Relaxed surfaces of ZrTi3Si4 (Pmmn)

Miller indices refer to the conventional cell with roughly a = 3.6 Å, b = 3.6 Å, c = 19.1 Å. A slab's termination, or an adsorbate's site, needn't be the most stable one. Unless it was free, the lattice is the bulk crystal's, which may come from another functional.

A (112) slab with C added as an adsorbate (1 C, 24 Si, 18 Ti and 6 Zr atoms), relaxed in RPBE with the first 24 atoms held:
49
Lattice="5.167 0 0 -0.0589 19.8602 0 0 0 20.9061" pbc="T T F"
Si -0.002 16.542 6.101
Si 1.303 1.934 6.263
Si 2.581 6.803 6.267
Si 3.858 11.675 6.255
Zr 2.63 17.183 6.446
Ti 1.349 12.157 6.646
Ti 3.959 2.408 6.669
Ti 0.071 7.282 6.663
Si 2.694 0.048 6.814
Si 3.972 4.948 6.917
Si 0.082 9.825 6.91
Si 1.365 14.704 6.874
Ti 3.948 14.137 7.023
Zr 0.044 19.239 6.97
Ti 1.385 4.394 7.057
Ti 2.662 9.275 7.051
Si 2.605 15.817 8.742
Si 3.919 1.127 8.82
Si 0.03 6.028 8.821
Si 1.308 10.921 8.812
Zr 0.033 16.511 8.941
Ti 1.351 1.712 8.978
Ti 2.628 6.611 8.968
Ti 3.906 11.507 8.957
Ti 0.102 8.549 9.437
Ti 1.371 13.422 9.404
Ti 3.992 3.674 9.452
Si 3.986 13.988 9.549
Si 1.42 4.243 9.589
Si 2.698 9.117 9.574
Si 0.068 19.202 9.698
Zr 2.641 18.508 9.788
Ti 3.941 1.221 11.35
Ti 0.062 5.919 11.344
Ti 1.337 10.714 11.339
Zr 2.615 15.592 11.44
Si 1.314 0.63 11.458
Si 2.633 5.402 11.471
Si 3.917 10.193 11.466
Si 0.032 15.015 11.512
Ti 3.909 12.702 11.723
Ti 1.346 3.13 11.807
Ti 2.638 7.908 11.757
Zr 0.073 17.84 11.997
C 2.616 17.551 12.139
Si 4.015 3.612 12.187
Si 0.13 8.36 12.154
Si 1.383 13.127 12.168
Si 2.803 19.237 12.741

A (112) slab with C added as an adsorbate (1 C, 24 Si, 18 Ti and 6 Zr atoms), relaxed in RPBE with the first 24 atoms held:
49
Lattice="5.167 0 0 -0.0589 19.8602 0 0 0 20.9061" pbc="T T F"
Si -0.002 16.542 6.101
Si 1.303 1.934 6.263
Si 2.581 6.803 6.267
Si 3.858 11.675 6.255
Zr 2.63 17.183 6.446
Ti 1.349 12.157 6.646
Ti 3.959 2.408 6.669
Ti 0.071 7.282 6.663
Si 2.694 0.048 6.814
Si 3.972 4.948 6.917
Si 0.082 9.825 6.91
Si 1.365 14.704 6.874
Ti 3.948 14.137 7.023
Zr 0.044 19.239 6.97
Ti 1.385 4.394 7.057
Ti 2.662 9.275 7.051
Si 2.605 15.817 8.742
Si 3.919 1.127 8.82
Si 0.03 6.028 8.821
Si 1.308 10.921 8.812
Zr 0.033 16.511 8.941
Ti 1.351 1.712 8.978
Ti 2.628 6.611 8.968
Ti 3.906 11.507 8.957
Ti 4.034 3.637 9.447
Ti 1.365 13.462 9.443
Zr 2.64 18.509 9.464
Si 1.473 4.221 9.564
Ti 0.057 8.575 9.592
Si 2.657 9.126 9.631
Si 3.968 14.035 9.579
Si 0.069 19.194 9.655
Ti 0.141 5.654 11.348
Ti 3.961 0.977 11.377
Ti 1.146 10.776 11.363
Zr 2.619 15.806 11.429
Si 1.372 0.445 11.512
Si 2.745 5.271 11.484
Si 3.689 10.521 11.467
Si 0.032 15.185 11.571
Ti 1.416 2.981 11.735
Ti 3.351 7.849 11.789
C 4.915 9.238 11.798
Ti 3.863 12.94 11.804
Zr 0.029 17.869 11.971
Si 4.067 3.399 12.163
Si 1.34 13.271 12.181
Si 2.662 18.478 12.315
Si 0.806 7.899 12.388

A (112) slab (24 Si, 18 Ti and 6 Zr atoms), relaxed in RPBE with the first 24 atoms held:
48
Lattice="5.167 0 0 -0.0589 19.8602 0 0 0 20.9061" pbc="T T F"
Si -0.002 16.542 6.101
Si 1.303 1.934 6.263
Si 2.581 6.803 6.267
Si 3.858 11.675 6.255
Zr 2.63 17.183 6.446
Ti 1.349 12.157 6.646
Ti 3.959 2.408 6.669
Ti 0.071 7.282 6.663
Si 2.694 0.048 6.814
Si 3.972 4.948 6.917
Si 0.082 9.825 6.91
Si 1.365 14.704 6.874
Ti 3.948 14.137 7.023
Zr 0.044 19.239 6.97
Ti 1.385 4.394 7.057
Ti 2.662 9.275 7.051
Si 2.605 15.817 8.742
Si 3.919 1.127 8.82
Si 0.03 6.028 8.821
Si 1.308 10.921 8.812
Zr 0.033 16.511 8.941
Ti 1.351 1.712 8.978
Ti 2.628 6.611 8.968
Ti 3.906 11.507 8.957
Ti 3.989 3.651 9.448
Ti 0.1 8.547 9.438
Ti 1.377 13.446 9.428
Zr 2.637 18.504 9.465
Si 1.421 4.234 9.594
Si 2.698 9.127 9.586
Si 3.977 14.028 9.584
Si 0.066 19.201 9.664
Ti 1.341 10.757 11.349
Ti 3.948 1.012 11.383
Ti 0.064 5.877 11.357
Zr 2.627 15.778 11.435
Si 1.363 0.45 11.531
Si 2.643 5.33 11.497
Si 3.921 10.208 11.489
Si 0.036 15.104 11.586
Ti 2.653 7.875 11.746
Ti 3.936 12.749 11.737
Ti 1.377 2.998 11.762
Zr 0.039 17.827 11.958
Si 0.143 8.35 12.14
Si 1.427 13.219 12.142
Si 4.033 3.478 12.152
Si 2.673 18.471 12.298
